Relaxed structures from a DFT study of an O vacancy near the interface of SiO2 on Si0.75Ge0.25(001) strained to Si

They can include metastable forms and reference structures, such as a clean host or a free molecule. Learned potentials proposed many of the starting structures, and made any amorphous part.

A periodic cell (Ge20H6O68Si113), relaxed in HSE06:
207
Lattice="10.8886 0 0 0 10.8886 0 0.5327 0.1803 30.2467" pbc="T T T"
O 2.817 8.192 0.162
O 8.334 2.717 0.259
Si 4.431 4.092 0.581
Si 1.653 7.105 0.605
Si 3.939 9.311 0.637
Si 1.302 1.323 0.729
Si 7.487 7.393 0.729
Si 9.178 9.146 0.703
Si 7.252 1.571 0.76
Si 9.457 3.77 0.859
Si 2.836 5.404 1.808
Si 5.601 8.195 1.924
Si 2.825 0.037 1.97
Si 5.686 2.772 2.043
Si 8.339 5.54 1.956
Si 0.103 8.224 1.962
Si 8.299 10.852 2.082
Si 0.046 2.6 2.21
Si 4.216 6.767 3.235
Si 4.22 1.405 3.315
Si 1.522 4.075 3.303
Si 1.477 9.558 3.346
Si 7.008 4.159 3.379
Si 9.709 6.821 3.366
Si 6.864 9.546 3.391
Si 9.606 1.269 3.53
Si 2.884 8.168 4.635
Si 2.886 2.763 4.701
Ge 0.156 5.419 4.741
Ge 5.54 5.447 4.73
Si 8.305 8.191 4.701
Si 8.31 2.762 4.77
Ge 0.128 10.818 4.845
Ge 5.518 10.91 4.771
Ge 1.526 1.402 6.143
Si 4.198 4.08 6.147
Ge 1.547 6.838 6.119
Ge 6.949 6.842 6.134
Si 4.162 9.499 6.124
Ge 6.933 1.412 6.166
Si 9.671 4.065 6.161
Si 9.613 9.475 6.189
Si 11.018 2.733 7.546
Si 5.551 2.758 7.54
Si 2.877 5.448 7.53
Si 8.312 5.43 7.506
Si 5.548 8.197 7.517
Si 11.01 8.153 7.522
Si 2.853 10.872 7.517
Si 8.297 10.889 7.537
Si 4.188 1.382 8.859
Si 9.641 1.375 8.904
Si 1.519 4.073 8.882
Si 6.956 4.084 8.885
Si 4.208 6.834 8.898
Si 9.656 6.792 8.869
Si 1.484 9.515 8.874
Si 6.921 9.538 8.884
Si 8.3 8.164 10.206
Si 2.885 2.741 10.256
Si 8.301 2.747 10.281
Ge 5.578 5.44 10.276
Ge 11.008 5.407 10.262
Si 2.852 8.202 10.264
Ge 5.529 10.913 10.26
Ge 10.999 10.862 10.281
Si 9.6 9.474 11.634
Ge 1.537 1.373 11.667
Ge 6.894 1.418 11.699
Si 4.221 4.069 11.68
Si 9.656 4.066 11.691
Ge 1.516 6.796 11.669
Ge 6.978 6.835 11.684
Si 4.164 9.57 11.67
Si 11.039 2.722 13.031
Si 10.94 8.113 13.004
Si 5.552 8.239 12.983
Si 8.23 10.819 12.978
Si 2.916 5.432 13.058
Si 8.335 5.432 13.082
Si 2.86 10.905 13.125
Si 5.532 2.785 13.153
Si 9.615 1.29 14.236
Si 1.425 9.439 14.317
Si 1.552 4.057 14.391
Si 4.265 6.893 14.362
Si 6.875 9.525 14.414
Si 6.973 4.14 14.487
Si 9.642 6.803 14.483
Si 4.177 1.421 14.553
Si 10.891 10.752 15.582
Si 8.373 2.651 15.671
Si 2.811 8.164 15.704
Ge 11.09 5.414 15.794
Ge 5.766 5.746 15.831
Si 8.253 8.207 15.791
Si 3.005 2.971 15.936
Ge 5.577 10.915 15.89
O 1.046 0.864 16.348
Si 10.067 3.622 16.953
Si 7.3 1.167 17.126
Si 4.195 4.603 17.062
Si 1.807 6.577 17.114
Si 3.971 9.611 17.105
Si 9.4 9.747 17.067
O 2.296 2.629 17.431
Si 0.79 2.012 17.46
Ge 6.934 7.175 17.506
O 3.02 5.607 17.633
O 8.366 10.907 17.619
H 3.038 10.542 17.794
O 5.021 3.983 18.318
H 9.612 4.013 18.298
O 6.806 2.025 18.421
O 1.09 7.213 18.428
O 9.983 8.957 18.381
Si 5.357 8.579 18.638
O 11.184 1.268 18.808
Si 6.31 3.409 19.09
O 7.537 4.475 19.158
O 9.584 6.427 19.2
Si 10.621 7.683 19.158
Si 8.008 6.023 19.394
O 5.955 9.866 19.487
O 4.79 7.547 19.789
Si 10.887 1.274 20.391
O 5.807 3.104 20.577
O 11.025 8.178 20.643
O 9.299 1.212 20.759
O 4.617 0.795 21.001
O 0.614 2.643 20.951
O 7.753 6.314 20.983
Si 5.634 10.433 20.975
O 0.661 10.809 21.003
O 3.207 2.976 21.179
Si 4.663 2.356 21.427
Si 4.592 7.688 21.396
O 1.586 4.996 21.646
Si 10.892 9.459 21.618
O 7.01 10.951 21.624
O 3.067 7.278 21.73
Si 1.765 3.376 21.8
O 4.937 9.222 21.801
Si 8.574 0.279 21.879
O 9.309 9.728 21.852
O 5.56 6.714 22.236
Si 7.039 6.098 22.426
Si 2.339 6.099 22.558
O 6.962 4.53 22.849
O 5.119 2.567 22.963
O 0.711 9.167 23.029
O 8.765 0.955 23.33
O 1.559 2.852 23.309
O 3.471 5.262 23.351
O 7.772 6.894 23.631
O 1.362 6.727 23.666
Si 6.146 3.494 23.799
H 1.995 3.287 24.046
Si 0.667 8.074 24.213
O 7.094 2.499 24.634
O 10.054 7.692 24.591
Si 8.082 1.23 24.76
O 5.329 4.375 24.882
Si 3.921 5.148 24.886
Si 8.621 7.119 24.993
O 7.301 10.762 25.223
O 4.06 6.604 25.547
O 1.401 8.66 25.508
O 2.749 4.26 25.573
O 8.775 5.678 25.746
O 9.238 1.683 25.794
O 7.962 8.265 25.952
O 5.477 8.832 25.982
H 2.92 10.601 26.089
Si 6.944 9.507 26.196
O 0.669 2.932 26.458
Si 4.579 7.656 26.662
Si 2.186 9.47 26.665
Si 10.048 2.496 26.937
Si 2.056 3.634 26.888
Si 9.053 4.912 27.169
O 3.277 8.405 27.295
O 3.1 2.587 27.543
O 5.277 4.101 27.601
O 5.486 6.768 27.699
O 1.101 10.071 27.722
O 6.962 10.143 27.696
O 5.361 1.4 27.941
O 1.8 4.821 27.946
O 10.237 5.815 27.877
O 7.657 5.112 27.998
O 10.32 1.329 28.077
Si 4.561 2.777 28.213
Si 6.078 5.357 28.264
Si 6.165 0.22 28.723
Si 11.032 10.899 28.741
Si 0.626 5.496 28.823
O 9.957 9.857 29.392
O 1.307 6.768 29.55
H 7.737 7.29 29.548
O 5.117 10.198 29.554
O 7.21 0.971 29.693
O 4.45 3.089 29.799
O 10.969 4.417 29.886
O 5.813 5.315 29.871
O 1.008 0.472 30.018
H 2.411 2.521 30.098

A periodic cell (Ge40H12O137Si226), relaxed in HSE06:
415
Lattice="10.8886 10.8886 0 -10.8886 10.8886 0 0.5327 0.1803 30.2467" pbc="T T T"
O -8.082 8.188 0.176
O 2.831 8.195 0.161
O -2.552 2.708 0.265
O -2.557 13.597 0.272
Si 1.676 7.097 0.594
Si -6.954 9.302 0.649
Si 3.949 9.319 0.631
Si -6.453 14.996 0.61
Si 4.412 14.992 0.613
Si 1.642 17.992 0.624
Si -3.408 7.398 0.749
Si -1.714 9.151 0.709
Si -9.602 12.157 0.72
Si 1.303 12.206 0.727
Si -1.436 3.777 0.846
Si 7.257 12.449 0.756
Si -3.636 12.455 0.782
Si -3.42 18.249 0.765
Si -1.731 19.987 0.751
Si -1.434 14.652 0.867
Si 2.848 5.417 1.833
Si 2.821 16.294 1.837
Si -5.292 8.193 1.942
Si 0.103 8.214 1.945
Si 5.595 8.198 1.939
Si -2.56 5.533 1.963
Si -8.064 10.915 1.984
Si 2.828 10.924 1.971
Si 5.685 13.651 2.042
Si -2.555 16.406 1.986
Si 0.095 19.099 1.997
Si -2.586 10.848 2.101
Si 8.301 10.846 2.09
Si -5.207 13.653 2.06
Si 0.064 2.609 2.182
Si 0.053 13.486 2.211
Si -6.68 6.768 3.249
Si 1.527 4.072 3.303
Si 4.216 6.778 3.254
Si 1.478 9.549 3.336
Si -6.675 12.29 3.324
Si 4.217 12.293 3.317
Si 1.516 14.956 3.321
Si -3.888 4.152 3.381
Si -1.181 6.819 3.359
Si -4.026 9.544 3.402
Si 6.866 9.546 3.4
Si -9.413 9.553 3.361
Si -3.887 15.033 3.4
Si -1.185 17.693 3.389
Si -1.277 12.161 3.536
Si 9.62 12.17 3.512
Ge 0.156 5.417 4.735
Si -8.01 8.164 4.656
Si -2.583 8.185 4.707
Si 2.877 8.169 4.651
Si -8.008 13.648 4.713
Si 2.883 13.644 4.714
Ge -5.347 16.34 4.741
Ge 5.539 16.334 4.735
Si -2.588 19.075 4.716
Si -2.575 2.759 4.768
Ge 0.133 10.812 4.839
Ge -5.371 10.91 4.779
Ge 5.517 10.912 4.775
Si -2.58 13.641 4.789
Ge 0.153 16.297 4.76
Ge 0.126 21.716 4.843
Ge -3.941 6.836 6.139
Ge 1.541 6.829 6.124
Si -6.724 9.499 6.129
Si 4.163 9.503 6.127
Si -6.69 14.969 6.149
Si 4.2 14.967 6.149
Ge -3.942 17.728 6.149
Ge 1.543 17.717 6.133
Si -1.215 4.065 6.155
Si -1.271 9.473 6.187
Ge -9.367 12.286 6.153
Ge -3.96 12.292 6.18
Ge 1.523 12.279 6.15
Ge 6.934 12.298 6.167
Si -1.218 14.947 6.173
Si -1.273 20.368 6.188
Si -2.574 5.424 7.509
Si 2.876 5.444 7.537
Si 0.119 8.149 7.526
Si -5.342 8.195 7.522
Si 5.543 8.2 7.525
Si -8.036 10.868 7.525
Si -2.589 10.88 7.543
Si 2.854 10.867 7.527
Si 8.297 10.886 7.542
Si -5.341 13.648 7.547
Si 5.553 13.647 7.543
Si -2.576 16.314 7.518
Si 2.879 16.33 7.541
Si 0.119 19.043 7.527
Si 0.125 2.734 7.551
Si 0.128 13.614 7.556
Si 1.518 4.069 8.886
Si -1.236 6.79 8.872
Si 4.203 6.835 8.902
Si -3.966 9.53 8.888
Si 1.485 9.508 8.876
Si 6.921 9.535 8.888
Si -6.704 12.27 8.863
Si -1.251 12.259 8.91
Si 4.189 12.271 8.861
Si 9.637 12.265 8.907
Si -3.933 14.968 8.89
Si 1.521 14.954 8.888
Si 6.96 14.968 8.887
Si -1.235 17.682 8.874
Si 4.207 17.722 8.903
Si 1.485 20.399 8.877
Si -2.592 8.156 10.216
Si -2.591 19.05 10.216
Ge 0.12 5.408 10.265
Si 2.847 8.197 10.275
Ge -5.358 10.913 10.261
Ge 0.112 10.858 10.281
Ge 5.531 10.916 10.264
Si -8.008 13.623 10.265
Si -2.591 13.631 10.29
Si 2.886 13.624 10.266
Si 8.298 13.633 10.292
Ge -5.31 16.33 10.277
Ge 0.122 16.297 10.263
Ge 5.583 16.329 10.277
Si 2.85 19.086 10.273
Ge 0.112 21.752 10.279
Si -1.287 9.472 11.632
Si 9.603 9.477 11.632
Si -1.232 4.066 11.692
Ge -3.912 6.829 11.693
Ge 1.512 6.792 11.679
Si -6.724 9.571 11.669
Si 4.163 9.572 11.668
Ge -9.356 12.256 11.673
Ge -3.998 12.303 11.706
Ge 1.535 12.254 11.669
Ge 6.891 12.306 11.708
Si -6.668 14.957 11.676
Si -1.232 14.955 11.688
Si 4.225 14.958 11.678
Ge -3.914 17.72 11.689
Ge 1.515 17.68 11.678
Si 0.146 2.718 13.036
Si 0.046 8.113 13.01
Si -5.341 8.238 12.987
Si 5.547 8.238 12.985
Si -2.656 10.816 12.98
Si 8.232 10.818 12.981
Si 0.148 13.607 13.029
Si 0.05 19.004 13.008
Si -2.553 5.427 13.089
Si 2.916 5.422 13.063
Si -8.029 10.901 13.128
Si 2.86 10.902 13.127
Si -2.554 16.317 13.084
Si 2.92 16.314 13.064
Si -5.362 13.675 13.157
Si 5.529 13.677 13.163
Si -1.273 12.177 14.235
Si 9.613 12.176 14.241
Si 1.424 9.44 14.315
Si 1.429 20.325 14.319
Si 1.553 4.047 14.396
Si 4.26 6.888 14.359
Si -4.012 9.524 14.413
Si 6.875 9.524 14.411
Si 1.554 14.936 14.39
Si 4.263 17.779 14.365
Si -1.248 6.801 14.488
Si -3.916 15.024 14.486
Si 6.976 15.024 14.496
Si -1.25 17.693 14.481
Si -6.716 12.309 14.553
Si 4.171 12.309 14.555
Si 0.008 10.761 15.585
Si 10.898 10.755 15.585
Si 2.805 8.158 15.698
Si -2.514 13.537 15.672
Si 8.376 13.534 15.685
Si 2.815 19.052 15.711
Ge 0.203 5.409 15.797
Ge 5.766 5.746 15.829
Ge -5.118 5.753 15.838
Si -2.633 8.212 15.797
Si 8.253 8.211 15.794
Ge 0.205 16.302 15.784
Si 3.007 2.967 15.943
Ge -5.309 10.916 15.89
Ge 5.577 10.914 15.889
Si 3.005 13.859 15.942
O 1.061 0.881 16.323
O 1.052 11.776 16.332
Si -0.824 14.52 16.949
Si -0.814 3.618 16.962
Si 4.197 4.606 17.067
Si 1.806 6.576 17.112
Si -6.915 9.618 17.108
Si 3.963 9.61 17.089
Si -1.485 9.756 17.072
Si 9.404 9.751 17.073
Si -3.59 12.058 17.126
Si 7.295 12.051 17.132
Si 4.199 15.493 17.066
Si 1.808 17.46 17.107
O 2.307 2.627 17.444
O 2.297 13.527 17.441
Si 0.801 2.01 17.454
Ge -3.954 7.185 17.511
Ge 6.931 7.175 17.501
Si 0.789 12.915 17.453
O 3.019 5.608 17.634
O -2.522 10.913 17.622
O 8.365 10.906 17.625
O 3.019 16.492 17.634
H 3.03 10.539 17.781
H -7.851 10.552 17.79
H -1.257 4.004 18.312
O -5.87 14.878 18.327
H -1.283 14.911 18.292
O 5.018 14.868 18.324
O 1.093 7.223 18.423
O -0.903 8.967 18.386
O -4.081 12.921 18.418
O 6.8 12.91 18.427
O 1.083 18.093 18.417
O -0.906 19.845 18.386
Si -5.532 8.588 18.642
Si 5.336 8.568 18.618
O 0.308 1.242 18.789
O 0.284 12.165 18.793
O -3.343 4.479 19.13
Si -4.581 14.3 19.097
Si 6.316 14.303 19.088
O -1.299 6.433 19.195
Si -0.262 7.691 19.157
O -3.358 15.369 19.175
O -1.311 17.314 19.201
Si -0.268 18.564 19.153
Si -2.873 6.024 19.385
Si -2.889 16.92 19.393
O -4.931 9.872 19.492
O 5.927 9.863 19.456
O 4.761 7.544 19.772
O -6.102 7.557 19.792
Si 0 1.26 20.37
Si 0.023 12.175 20.382
O 0.143 8.184 20.641
O -5.085 13.979 20.581
O 5.834 14.021 20.587
O 0.155 19.051 20.634
O 9.296 12.081 20.718
O -1.558 12.124 20.78
O 0.611 2.633 20.924
Si 5.612 10.435 20.943
O 0.67 13.535 20.927
O -3.124 6.293 20.978
Si -5.232 10.431 20.988
O -10.226 10.801 20.995
O 0.691 10.816 20.974
O -6.261 11.67 21.033
O 4.627 11.709 20.977
O -3.155 17.237 20.976
O 3.206 2.963 21.182
O 3.252 13.895 21.243
Si -6.282 7.686 21.4
Si 4.556 7.698 21.376
Si -6.225 13.237 21.438
Si 4.706 13.257 21.445
O 1.577 4.982 21.648
Si 0.037 9.474 21.607
O 7.002 10.919 21.578
O -3.849 10.954 21.615
Si 0.003 20.336 21.601
O 3.037 7.274 21.716
O 1.601 15.896 21.651
O 3.081 18.179 21.749
Si 1.756 3.361 21.789
O -5.908 9.209 21.818
O 4.887 9.239 21.767
O 9.304 9.704 21.807
Si 8.564 11.142 21.828
Si 1.786 14.278 21.812
O -1.541 9.75 21.869
Si -2.289 11.183 21.89
O -5.324 6.685 22.22
O 5.535 6.745 22.227
Si -3.836 6.1 22.425
Si -3.877 17.015 22.415
Si 2.316 6.097 22.556
Si 2.356 16.992 22.568
O -3.96 15.447 22.821
O -3.885 4.546 22.9
O 0.777 9.193 23.004
O 5.212 13.419 22.972
O -5.772 13.464 22.974
O 0.697 20.048 23.018
O 1.539 2.825 23.291
O 8.739 11.817 23.277
O -2.121 11.855 23.344
O 1.534 13.759 23.317
O 3.454 5.282 23.361
O 3.488 16.146 23.354
O -3.114 6.957 23.595
O -3.151 17.793 23.634
O 1.328 6.732 23.654
O 1.378 17.618 23.678
Si -4.75 14.415 23.793
Si 6.205 14.365 23.832
H 1.989 3.237 24.032
H 1.955 14.196 24.061
Si 0.684 8.109 24.193
Si 0.648 18.956 24.2
O -0.841 7.801 24.549
O -3.762 13.458 24.621
O -0.853 18.558 24.56
Si 8.093 12.053 24.728
O 7.179 13.387 24.669
Si -2.812 12.167 24.763
Si 3.893 5.132 24.896
Si -2.277 7.239 24.95
O 5.333 15.215 24.897
O -5.57 15.282 24.883
Si 3.947 16.03 24.886
Si -2.286 18.005 24.988
O 7.245 10.725 25.16
O -3.658 10.852 25.228
O 2.736 4.191 25.541
O 1.424 8.669 25.496
O 4.128 17.495 25.52
O 1.351 19.562 25.501
O 4 6.568 25.605
O 2.748 15.187 25.585
O 9.317 12.326 25.745
O -2.128 16.567 25.746
O -2.133 5.837 25.76
O -1.649 12.587 25.803
O -2.939 8.379 25.899
O 7.956 8.265 25.951
O 5.457 8.793 25.97
O -5.439 8.876 25.986
H -8.037 10.615 26.107
H 2.921 10.614 26.111
Si 6.914 9.493 26.172
Si -3.985 9.582 26.187
O 0.75 2.682 26.387
O 0.68 13.83 26.469
Si -6.325 7.681 26.648
Si 4.556 7.639 26.683
Si -8.737 9.453 26.663
Si 2.184 9.477 26.673
Si 2.025 3.556 26.844
Si -0.74 2.231 26.868
Si -0.834 13.399 26.944
Si 2.063 14.544 26.896
O -1.53 3.612 27.21
Si -1.908 5.193 27.227
Si -1.837 15.812 27.173
O -7.646 8.389 27.262
O 3.269 8.414 27.315
O 3.127 13.51 27.538
O -7.788 13.493 27.576
O -5.608 14.998 27.627
O 5.304 15.041 27.639
O 5.477 6.772 27.724
O 1.083 10.07 27.718
O -3.944 10.178 27.699
O 6.934 10.161 27.658
O 1.622 4.771 27.816
O -5.485 6.838 27.757
O 1.109 20.858 27.79
O -0.7 6.024 27.943
O -0.65 16.72 27.87
O -3.282 5.369 28.049
O -5.539 12.309 27.987
O 5.378 12.328 27.955
O 1.797 15.721 27.963
O -3.228 16.014 28.01
O 10.342 12.069 28.093
O -0.567 12.229 28.083
Si -6.336 13.688 28.249
Si 4.58 13.706 28.224
Si -4.805 16.255 28.286
Si 6.025 16.337 28.319
Si 0.134 10.902 28.744
Si -4.737 11.119 28.748
Si 6.166 11.122 28.712
Si 0.59 5.528 28.794
Si 11.026 10.772 28.801
Si 0.616 16.395 28.83
O 9.932 9.741 29.419
O -0.945 9.866 29.397
O 1.405 6.726 29.51
O 5.119 10.211 29.547
H -3.174 7.322 29.569
O -5.782 10.192 29.565
O 1.295 17.66 29.568
H -3.154 18.161 29.578
O 7.228 11.842 29.687
O -3.686 11.851 29.723
O -6.478 14.013 29.83
O 4.439 14.007 29.81
O 0.04 4.465 29.867
O 0.055 15.314 29.883
O -5.06 16.206 29.895
O 5.767 16.254 29.922
H 2.376 2.387 29.992
O 1.005 11.352 30.021
O -9.94 11.25 30.108
H 2.41 13.397 30.087
